Relaxed structures: amorphous Hf59Ta20Si11Al10 oxide

A learned potential made each cell by melting and quenching, and DFT then relaxed it at 0 K.

A cell of the glass, with its volume free (Al3Hf19O68Si4Ta7), relaxed in r2SCAN+rVV10:
101
Lattice="10.8638 0 0 0 10.8638 0 0 0 10.8638" pbc="T T T"
O 8.039 2.487 0.008
O 10.224 0.24 0.229
O 5.824 9.09 0.434
Si 2.107 7.871 0.494
O 2.456 3.819 0.633
Hf 4.256 10.356 0.598
O 3.644 8.307 0.705
O 1.069 9.068 0.739
O 8.923 9.063 0.694
Hf 7.156 4.107 0.946
O 8.765 5.254 1.101
Hf 5.538 7.222 1.143
O 10.696 2.92 1.215
Hf 0.742 4.87 1.234
O 1.788 6.533 1.28
O 5.117 3.644 1.418
Hf 7.295 9.898 1.59
O 5.751 0.389 1.89
Hf 10.499 9.786 1.888
O 3.141 10.515 2.24
O 7.045 8.023 2.351
O 4.27 6.508 2.476
O 7.299 2.789 2.62
O 6.612 5.569 2.639
O 0.763 0.631 2.724
Hf 8.584 6.419 2.692
O 8.652 0.035 2.832
Hf 5.316 2.15 2.841
Al 0.305 2.304 2.77
O 10.548 5.588 2.808
O 9.772 8.149 3.105
O 1.322 3.697 3.219
O 3.373 2.105 3.294
O 1.093 9.185 3.333
Si 2.018 10.574 3.384
O 9.915 2.621 3.985
Ta 5.072 5.807 3.982
Hf 8.144 1.629 4.05
O 5.079 3.854 4.281
O 8.738 5.37 4.394
O 3.14 5.313 4.549
O 6.091 1.42 4.631
Ta 2.954 3.403 4.591
Hf 10.692 4.569 4.59
Ta 0.036 8.143 4.764
O 2.351 0.055 4.898
O 4.167 7.407 4.947
O 0.77 6.305 5.133
O 6.42 6.464 5.281
O 10.464 9.828 5.532
O 7.71 3.108 5.642
O 1.37 3.414 5.642
Al 2.541 6.73 5.576
O 1.831 8.382 5.605
O 6.877 9.26 5.583
O 9.24 7.726 5.796
O 8.546 0.625 5.879
Hf 7.737 5.119 6.146
O 3.692 2.702 6.233
Ta 8.61 9.542 6.245
Hf 5.394 8.152 6.315
Hf 5.772 2.465 6.424
Al 2.185 9.971 6.394
O 9.712 4.363 6.509
O 0.179 1.68 6.903
O 4.037 9.613 6.914
Hf 9.166 2.259 7.132
O 5.952 4.429 7.083
O 3.102 6.265 7.184
O 2.642 0.672 7.48
Ta 1.732 2.473 7.592
O 1.32 9.433 7.845
O 5.234 0.98 7.923
O 7.251 2.181 7.896
O 1.05 4.311 7.904
O 0.477 6.803 7.916
O 5.723 7.336 8.035
O 8.068 5.716 8.109
O 8.295 9.437 8.054
Si 3.983 10.817 8.073
Hf 10.1 5.233 8.433
Si 0.807 8.206 8.673
O 9.368 0.823 8.799
O 3.233 3.436 8.787
Hf 2.346 5.566 8.79
Hf 6.04 5.586 8.848
O 9.503 3.371 8.851
O 1.068 2.068 9.342
O 10.334 8.616 9.469
O 3.805 10.214 9.529
Hf 6.589 1.664 9.675
O 1.968 7.55 9.709
Ta 9.116 10.052 9.779
O 6.025 3.668 9.882
O 4.127 5.469 9.918
O 0.298 5.24 10.175
Hf 10.196 2.134 10.299
O 7.386 10.779 10.435
O 4.632 1.583 10.63
Ta 4.007 3.49 10.573
O 6.554 6.032 10.78

A cell of the glass, with its volume free (Al4Hf20O67Si3Ta6), relaxed in r2SCAN+rVV10:
100
Lattice="10.6829 0 0 0 10.6829 0 0 0 10.6829" pbc="T T T"
O 9.406 3.264 0.001
O 6.183 0.105 0.063
Hf 10.011 5.459 0.242
O 7.985 8.284 0.24
Hf 4.548 2.88 0.305
Hf 3.3 9.831 0.28
Hf 0.622 2.732 0.441
O 6.509 3.408 0.638
Ta 4.064 6.785 0.588
O 6.009 6.381 0.712
O 4.692 8.527 1.017
O 4.023 4.638 1.067
O 1.663 9.352 1.149
O 2.209 6.419 1.196
O 9.519 10.354 1.323
O 10.192 7.182 1.353
O 2.464 2.634 1.636
O 0.624 4.495 1.691
Hf 6.992 4.99 1.78
O 7.705 1.457 2.005
Hf 8.816 8.643 2.007
O 8.905 4.944 2.14
O 3.913 10.657 2.124
Hf 6.039 0.24 2.152
O 5.006 2.1 2.249
O 10.255 2.141 2.189
Si 9.172 0.911 2.29
Hf 1.188 7.839 2.338
Hf 2.544 4.734 2.514
O 4.182 6.462 2.632
Al 3.149 1.434 2.874
O 7.319 9.557 3.034
O 6.886 6.617 3.115
Hf 10.108 3.855 3.332
O 10.354 8.73 3.402
O 5.988 4.221 3.518
O 1.375 6.165 3.752
O 2.206 8.898 3.816
O 9.452 0.472 3.868
O 1.292 3.551 3.932
O 1.772 0.895 3.96
Al 5.457 2.604 4.106
Ta 5.393 6.076 4.08
O 6.376 1.032 4.192
O 3.687 2.394 4.337
O 3.514 5.122 4.555
Hf 0.555 10.141 4.727
O 8.917 4.118 4.88
O 4.891 7.715 4.97
Hf 7.847 10.602 5.035
Si 2.146 5.81 5.186
O 4.39 10.475 5.23
Ta 3.371 8.941 5.299
Hf 1.924 2.463 5.543
O 6.473 5.929 5.809
O 9.707 9.243 5.949
O 0.373 1.158 6.03
O 5.664 2.584 6.013
O 2.368 7.156 6.038
O 7.073 9.045 5.998
O 1.45 4.672 6.116
O 1.88 9.619 6.29
Al 4.913 1.002 6.366
O 8.457 1.132 6.435
Hf 8.275 5.111 6.47
O 9.914 6.308 6.579
Hf 6.001 7.754 6.838
O 3.342 1.577 6.997
O 4.146 8.538 7.189
O 4.249 4.604 7.276
Al 5.57 3.505 7.5
Ta 9.497 8.125 7.458
Hf 9.893 1.729 7.644
O 1.246 2.77 7.626
O 5.864 0.343 7.691
O 9.483 3.695 7.659
O 7.746 6.937 7.795
O 7.091 4.279 7.897
Hf 0.467 4.955 7.97
Hf 2.37 8.206 8.087
O 0.418 8.476 8.243
O 2.248 5.982 8.401
O 8.558 9.467 8.48
Si 3.524 4.984 8.65
Ta 2.451 1.476 8.724
O 6.108 8.609 8.845
O 2.542 10.246 8.835
Ta 6.974 10.455 9.044
O 8.22 1.385 9.054
O 5.613 2.722 9.122
O 10.062 6.298 9.097
O 3.159 3.507 9.379
O 4.594 5.898 9.487
O 0.661 1.405 9.554
Hf 7.639 3.294 9.656
Hf 7.056 7.076 9.822
O 0.773 4.33 9.893
O 3.1 7.982 9.941
O 3.484 1.21 10.354
O 7.992 5.316 10.397

A cell of the glass, with its volume free (Al3Hf19O68Si4Ta7), relaxed in r2SCAN+rVV10:
101
Lattice="10.7206 0 0 0 10.7206 0 0 0 10.7206" pbc="T T T"
O 0.698 7.517 0.069
O 1.274 1.685 0.215
Hf 1.078 3.807 0.334
O 3.129 3.487 0.416
O 5.821 8.339 0.627
O 7.882 0.298 0.757
O 1.88 9.937 0.776
O 9.616 3.132 0.978
O 5.345 2.563 1.175
Hf 4.881 6.737 1.347
O 8.792 7.411 1.379
O 1.516 5.534 1.693
Hf 1.917 8.159 1.757
O 10.185 0.022 1.967
Hf 1.292 0.774 2.105
O 4.571 4.859 2.255
O 1.39 3.002 2.382
Hf 3.594 3.083 2.445
Si 9.14 3.791 2.399
O 7.555 3.88 2.448
O 9.76 5.299 2.55
O 3.574 7.56 2.515
Ta 8.401 0.008 2.556
O 3.286 1.121 2.694
O 6.442 6.491 2.679
Al 7.804 7.563 2.847
O 7.409 9.237 2.773
Si 0.527 5.841 2.934
O 1.778 9.67 3.148
O 0.503 7.465 3.156
O 7.518 1.351 3.556
Hf 6.114 4.643 3.583
O 9.734 3.102 3.792
O 5.178 2.743 3.947
O 1.082 1.211 4.239
Al 0.876 3.105 4.257
O 0.944 5.072 4.323
O 8.481 7.441 4.435
O 9.56 10.176 4.389
O 2.753 3.157 4.535
O 4.841 0.037 4.573
Hf 3.075 0.986 4.731
Hf 0.708 9.283 4.761
Ta 6.218 1.199 4.968
O 7.559 5.084 5.011
O 4.669 5.248 4.985
O 2.178 7.486 5.311
O 7.367 10.324 5.412
Si 8.298 6.426 5.633
Hf 8.894 3.562 5.74
O 5.246 8.181 5.745
O 2.474 9.977 5.717
O 6.907 2.84 5.828
Si 9.006 10.611 5.91
O 9.659 5.55 6.03
O 0.258 3.162 6.062
Ta 3.913 4.007 6.066
O 10.588 7.945 6.074
Hf 0.913 6.112 6.182
Ta 3.534 8.418 6.343
O 9.057 1.496 6.369
O 4.031 1.957 6.376
O 0.016 10.45 6.471
O 2.429 4.813 6.76
O 7.501 6.983 6.942
O 6.096 0.763 7.076
Hf 6.473 9.264 7.068
O 8.574 9.718 7.316
Hf 0.227 1.732 7.525
O 5.357 4.396 7.464
O 4.351 9.796 7.534
O 8.29 3.97 7.671
O 3.151 7.164 7.758
Hf 6.656 2.582 7.874
Hf 10.479 8.865 7.897
Al 4.022 0.898 7.986
O 2.13 1.226 7.971
O 0.36 6.794 8.214
Hf 6.424 5.859 8.518
O 5.653 7.684 8.502
O 1.59 9.038 8.696
O 4.82 2.275 8.925
O 10.431 0.165 8.996
O 10.666 3.044 9.024
O 8.145 1.783 9.063
O 6.614 9.952 9.073
Ta 2.028 6.94 9.324
O 9.211 8.586 9.528
O 8.129 5.939 9.603
O 3.782 0.066 9.684
O 6.773 3.797 9.66
Hf 8.899 3.801 9.692
O 2.028 5.165 9.691
Hf 8.401 10.626 9.657
Hf 1.748 0.105 9.755
Hf 4.912 9.059 9.821
O 5.114 5.517 10.28
Ta 4.931 3.507 10.429
O 10.259 5.155 10.477
Ta 9.543 6.963 10.527
O 3.341 7.724 10.587

A cell of the glass, with its volume free (Al3Hf20O68Si3Ta7), relaxed in r2SCAN+rVV10:
101
Lattice="10.8764 0 0 0 10.8764 0 0 0 10.8764" pbc="T T T"
O 7.012 8.193 0.04
O 9.3 1.586 0.216
O 9.052 4.302 0.172
O 2.816 6.165 0.175
O 4.6 0.306 0.332
O 2.039 1.211 0.284
Hf 6.941 4.046 0.559
O 10.049 6.903 0.92
O 8.956 9.928 0.941
Hf 10.612 8.798 1.484
O 1.916 8.174 1.594
O 5.098 9.007 1.561
Si 1.828 0.57 1.717
O 5.37 4.355 1.684
Ta 9.851 5.169 1.654
Ta 8.329 1.023 1.803
Al 2.561 5.82 1.842
O 7.453 2.607 1.939
Hf 7.274 8.764 1.915
O 2.912 4.018 2.034
Al 4.892 0.103 2.109
O 0.467 10.624 2.071
O 3.024 10.441 2.155
O 6.786 10.753 2.201
O 4.6 1.814 2.317
O 0.873 5.533 2.345
Si 4.394 3.361 2.496
O 10.329 3.499 2.514
O 8.181 5.409 2.591
Ta 3.501 8.604 2.824
O 1.662 1.643 2.945
O 9.162 8.356 2.919
O 3.664 6.616 2.98
O 6.659 7.442 3.246
Hf 1.272 3.617 3.253
O 9.239 0.866 3.409
O 4.726 10.04 3.835
Si 7.282 6.088 3.865
O 4.322 3.562 4.102
Hf 0.202 0.657 4.276
O 6.072 5.21 4.441
O 2.531 8.57 4.359
O 0.162 9.517 4.536
O 2.054 4.876 4.788
Hf 9.568 8.141 4.922
O 6.59 1.205 4.95
O 0.726 2.682 4.976
Hf 4.08 5.536 4.961
O 8.355 6.398 5.073
Hf 5.758 2.981 5.586
O 8.49 9.43 5.731
Ta 4.856 10.759 5.664
O 1.634 0.274 5.791
O 7.744 3.622 5.763
O 4.235 1.584 5.941
O 10.009 0.947 6.042
O 4.227 7.129 6.013
Hf 8.006 0.41 6.148
O 10.256 4.989 6.069
Hf 1.64 9.102 6.108
Ta 0.959 4.134 6.292
O 0.112 7.612 6.291
O 4.596 4.417 6.578
O 3.647 9.596 6.598
O 6.297 10.252 6.667
Ta 8.461 4.912 6.881
Ta 0.69 0.84 7.456
O 1.938 5.1 7.514
O 6.115 2.668 7.612
O 6.813 5.696 7.583
O 0.207 9.846 7.601
O 0.527 2.827 7.682
Hf 4.107 7.856 7.831
O 9.132 6.528 8.047
O 2.043 8.14 8.018
O 8.093 0.806 8.137
O 8.935 3.795 8.319
Hf 10.661 7.858 8.32
O 2.31 0.802 8.395
Hf 5.401 4.407 8.533
O 5.964 8.349 8.538
O 4.072 6.025 8.741
O 5.07 0.42 8.832
Al 6.56 1.42 8.901
O 8.89 8.759 9.049
O 10.524 0.986 9.116
Hf 7.438 7.157 9.112
O 3.689 3.413 9.43
Hf 2.278 4.96 9.465
O 0.846 6.563 9.483
Hf 10.137 2.937 9.682
Hf 3.552 1.399 9.802
O 3.742 8.841 9.799
Hf 9.046 10.618 9.77
O 6.305 2.845 10.039
O 6.601 5.523 10.079
Hf 5.533 9.684 10.241
O 7.15 0.172 10.299
O 0.835 3.861 10.329
Hf 2.058 7.974 10.34
O 0.327 9.051 10.385

A cell of the glass, with its volume free (Al4Hf19O67Si4Ta6), relaxed in r2SCAN+rVV10:
100
Lattice="10.8407 0 0 0 10.8407 0 0 0 10.8407" pbc="T T T"
O 10.436 0.619 0.322
O 0.677 4.379 0.335
Hf 7.36 3.44 0.389
O 3.355 2.743 0.46
O 7.649 10.61 0.511
Si 3.822 4.232 0.994
O 5.451 4.356 1.148
O 7.786 7.901 1.135
O 4.826 0.935 1.205
O 2.82 8.15 1.262
O 9.576 3.018 1.366
Hf 6.518 6.231 1.519
O 5.501 9.258 1.537
Si 0.233 3.564 1.61
Si 10.534 0.003 1.797
Hf 2.817 0.934 1.816
Ta 6.408 0.183 1.901
O 7.264 1.961 1.922
O 7.902 4.788 1.882
O 10.028 9.293 1.933
O 1.263 2.373 2.112
O 1.254 10.461 2.102
O 3.145 4.52 2.469
O 4.862 6.604 2.607
Al 8.809 2.202 2.703
Ta 4.235 8.543 2.686
Hf 1.101 8.392 2.84
O 9.839 0.852 2.971
O 0.202 4.407 3.044
O 10.329 7.106 3.136
Hf 8.616 8.312 3.115
O 3.434 10.184 3.113
O 7.509 10.014 3.151
O 7.541 6.688 3.346
O 3.327 1.944 3.522
Hf 9.13 5.299 3.604
O 2.695 7.379 3.6
Al 3.565 5.809 3.677
O 5.716 0.722 3.888
Hf 1.803 3.326 4.06
O 8.758 3.259 4.085
O 5.417 8.607 4.328
O 1.064 9.176 4.644
O 2.514 4.956 4.889
O 4.755 5.806 5.112
Hf 6.748 10.158 5.105
Ta 4.295 1.351 5.166
O 8.348 8.653 5.215
O 8.416 0.505 5.394
O 8.982 5.916 5.397
O 0.465 2.706 5.508
Al 5 7.447 5.61
Hf 9.342 2.245 5.767
O 2.912 2.697 5.776
O 5.284 2.783 5.827
O 2.447 0.455 5.913
O 3.492 8.191 6.169
Ta 2.135 9.463 6.212
O 4.997 10.675 6.19
Hf 4.009 4.362 6.42
Al 8.17 7.118 6.428
O 6.273 7.645 6.788
Hf 9.178 9.985 6.96
O 8.552 3.349 7.084
O 10.194 0.973 7.207
O 7.19 10.066 7.162
Hf 1.609 2.134 7.317
O 0.638 9.183 7.307
O 9.339 8.005 7.483
O 2.311 4.107 7.656
O 7.776 5.932 7.744
O 4.904 5.171 7.971
Hf 5.34 9.539 8.001
O 3.156 9.998 8.092
O 3.469 1.949 8.415
Hf 8.856 4.515 8.61
O 0.258 3.029 8.684
O 10.508 5.663 8.726
Hf 0.147 7.72 8.748
O 1.156 0.639 8.838
Hf 6.112 6.445 8.827
O 4.48 7.884 8.771
O 1.911 6.641 8.995
O 9.113 10.314 9.031
Hf 1.411 4.717 9.344
O 6.963 8.438 9.282
O 5.424 0.017 9.42
Hf 10.044 1.302 9.35
Si 2.173 10.328 9.365
O 8.652 2.757 9.778
Ta 4.46 1.559 9.939
O 1.565 8.918 9.856
O 5.913 2.677 10.028
O 7.421 5.161 10.086
Hf 3.34 7.298 10.317
O 9.829 7.987 10.286
Ta 8.26 9.023 10.432
O 2.932 0.207 10.632
O 3.151 5.242 10.697
O 5.318 6.752 10.76

A cell of the glass, with its volume free (Al3Hf20O70Si4Ta7), relaxed in r2SCAN+rVV10:
104
Lattice="11.044 0 0 0 11.044 0 0 0 11.044" pbc="T T T"
O 8.087 7.47 0.029
O 3.931 0.945 0.069
O 4.319 5.52 0.12
O 9.976 9.859 0.123
O 1.097 0.474 0.164
O 5.39 8.165 0.196
Hf 8.374 3.382 0.346
O 10.535 7.102 0.403
Al 6.938 8.757 0.509
O 8.159 1.295 0.554
Hf 2.238 2.018 0.618
Hf 10.284 0.74 0.654
O 1.526 5.189 0.722
Hf 6.171 1.361 0.938
Si 10.697 8.656 0.926
O 1.227 8.788 1.214
O 9.626 4.654 1.257
O 7.164 5.217 1.283
O 6.561 10.315 1.427
O 3.602 3.269 1.575
O 3.083 7.08 1.668
O 0.601 2.522 1.848
Hf 8.794 6.593 1.781
Ta 3.486 5.089 1.919
Hf 0.376 4.504 2.21
O 7.252 8.177 2.305
O 9.818 8.518 2.322
O 7.261 2.734 2.365
O 3.545 9.789 2.402
O 10.385 0.464 2.688
Ta 2.274 8.456 2.843
O 5.466 1.083 2.931
Si 6.862 9.624 2.929
O 2.421 1.185 3.091
O 4.908 5.346 3.085
O 10.44 6.04 3.133
Hf 6.745 4.571 3.255
O 2.087 5 3.284
Ta 3.922 0.175 3.538
O 8.101 6.017 3.678
O 0.935 9.323 3.746
O 8.002 10.523 3.662
Hf 0.553 1.628 3.865
O 5.589 9.584 3.978
Hf 9.999 9.761 4.001
O 10.835 3.513 4.09
Hf 7.208 1.745 4.316
O 2.731 7.371 4.317
O 8.292 3.693 4.528
O 5.832 3.194 4.64
Ta 9.622 5.103 4.675
O 10.992 0.099 5.167
Hf 2.331 5.705 5.333
O 3.662 10.727 5.295
O 3.155 3.766 5.378
O 9.876 8.447 5.438
O 8.871 1.38 5.465
O 0.288 5.723 5.451
O 6.273 0.515 5.646
O 1.778 1.585 5.727
Ta 5.425 9.891 5.979
O 6.583 5.443 6.233
O 4.134 5.779 6.343
Hf 5.116 3.926 6.419
O 9.136 5.857 6.42
O 6.62 8.531 6.422
Si 2.589 2.755 6.539
O 4.096 8.585 6.746
Hf 10.688 7.325 6.817
Hf 0.909 0.118 6.947
O 1.699 6.756 7.05
O 7.168 2.906 7.122
Ta 8.762 1.804 7.235
Hf 5.517 6.957 7.243
O 4.001 2.419 7.287
O 1.47 3.533 7.371
O 0.932 9.204 7.352
O 9.546 3.512 7.647
Hf 7.889 4.815 7.698
O 10.609 1.22 7.864
O 5.436 10.526 8.009
Hf 2.561 8.168 8.053
O 2.542 0.4 8.206
O 8.009 0.35 8.224
O 5.627 4.576 8.403
O 9.704 7.719 8.454
O 7.087 6.633 8.657
O 4.275 7.089 8.85
Hf 0.247 3.319 8.957
Si 6.807 10.674 8.963
O 11.035 5.185 9.319
Al 8.261 7.78 9.349
Ta 3.969 0.128 9.367
O 7.326 9.318 9.669
O 8.042 4.484 9.751
O 1.823 7.364 9.819
O 3.457 9.468 9.753
O 5.992 0.499 10.049
O 1.874 2.913 10.028
Hf 6.067 5.033 10.255
O 10.053 2.496 10.5
Al 0.705 6.191 10.506
Hf 3.702 7.489 10.79
O 6.21 3.148 10.991
